Relaxed structures: MgMoO4

In MgMoO4, a fraction x of the Mg atoms was replaced by Ca. Every composition used one cell of 24 atoms with 4 of these sites, and the atoms and the lattice relaxed.

CaMg3Mo4O16 (C2), relaxed in PBEsol (VASP):
{"group": "C2", "cell": {"a": 9.584, "b": 11.464, "c": 6.831, "beta": 133.58}, "sites": [["Ca", "2a", 0, 0.5311, 0], ["Mg", "2a", 0, 0.0336, 0], ["Mg", "4c", 0.2423, 0.2176, 0.4824], ["Mo", "2b", 0, 0.4684, 0.5], ["Mo", "2b", 0, 0.9657, 0.5], ["Mo", "4c", 0.2477, 0.7818, 0.0017], ["O", "4c", 0.0109, 0.3279, 0.3022], ["O", "4c", 0.0112, 0.8172, 0.3031], ["O", "4c", 0.0502, 0.0598, 0.3469], ["O", "4c", 0.0673, 0.5701, 0.3812], ["O", "4c", 0.1917, 0.1854, 0.1361], ["O", "4c", 0.2109, 0.6921, 0.1744], ["O", "4c", 0.2398, 0.9308, 0.1846], ["O", "4c", 0.2492, 0.9179, 0.7928]]}

CaMgMo2O8 (P2), relaxed in r2SCAN (VASP):
{"group": "P2", "cell": {"a": 4.93, "b": 5.793, "c": 5.01, "beta": 91.13}, "sites": [["Ca", "1d", 0.5, 0.1961, 0.5], ["Mg", "1c", 0.5, 0.8074, 0], ["Mo", "1a", 0, 0.3134, 0], ["Mo", "1b", 0, 0.6891, 0.5], ["O", "2e", 0.191, 0.4067, 0.7031], ["O", "2e", 0.2256, 0.6056, 0.2066], ["O", "2e", 0.2463, 0.8683, 0.6605], ["O", "2e", 0.2472, 0.1163, 0.1248]]}

CaMgMo2O8 (P2), relaxed in PBEsol (VASP):
{"group": "P2", "cell": {"a": 4.923, "b": 5.778, "c": 4.989, "beta": 91.24}, "sites": [["Ca", "1d", 0.5, 0.1954, 0.5], ["Mg", "1c", 0.5, 0.8077, 0], ["Mo", "1a", 0, 0.316, 0], ["Mo", "1b", 0, 0.6874, 0.5], ["O", "2e", 0.1921, 0.4069, 0.7005], ["O", "2e", 0.2226, 0.6044, 0.2033], ["O", "2e", 0.2481, 0.1173, 0.124], ["O", "2e", 0.2483, 0.868, 0.6583]]}

Ca3MgMo4O16 (C2), relaxed in PBEsol (VASP):
{"group": "C2", "cell": {"a": 10.046, "b": 11.505, "c": 6.969, "beta": 133.31}, "sites": [["Ca", "2a", 0, 0.7304, 0], ["Ca", "4c", 0.2399, 0.0182, 0.4716], ["Mg", "2a", 0, 0.2259, 0], ["Mo", "2b", 0, 0.286, 0.5], ["Mo", "2b", 0, 0.7787, 0.5], ["Mo", "4c", 0.2485, 0.4675, 0.0087], ["O", "4c", 0.0085, 0.9113, 0.7167], ["O", "4c", 0.0087, 0.4271, 0.7201], ["O", "4c", 0.0401, 0.195, 0.3379], ["O", "4c", 0.0574, 0.6803, 0.3713], ["O", "4c", 0.1829, 0.0683, 0.1041], ["O", "4c", 0.2062, 0.5639, 0.1589], ["O", "4c", 0.2432, 0.3373, 0.7664], ["O", "4c", 0.2442, 0.3204, 0.2046]]}

CaMoO4 (P2/c), relaxed in r2SCAN (VASP):
{"group": "P2/c", "cell": {"a": 4.958, "b": 5.58, "c": 5.577, "beta": 90.01}, "sites": [["Ca", "2e", 0, 0.25, 0.75], ["Mo", "2f", 0.5, 0.2504, 0.25], ["O", "4g", 0.269, 0.4242, 0.424], ["O", "4g", 0.2691, 0.0765, 0.0764]]}

CaMoO4 (P2/c), relaxed in PBEsol (VASP):
{"group": "P2/c", "cell": {"a": 4.943, "b": 5.532, "c": 5.534, "beta": 90.03}, "sites": [["Ca", "2e", 0, 0.25, 0.25], ["Mo", "2f", 0.5, 0.2504, 0.75], ["O", "4g", 0.2684, 0.4255, 0.9255], ["O", "4g", 0.2685, 0.0747, 0.575]]}
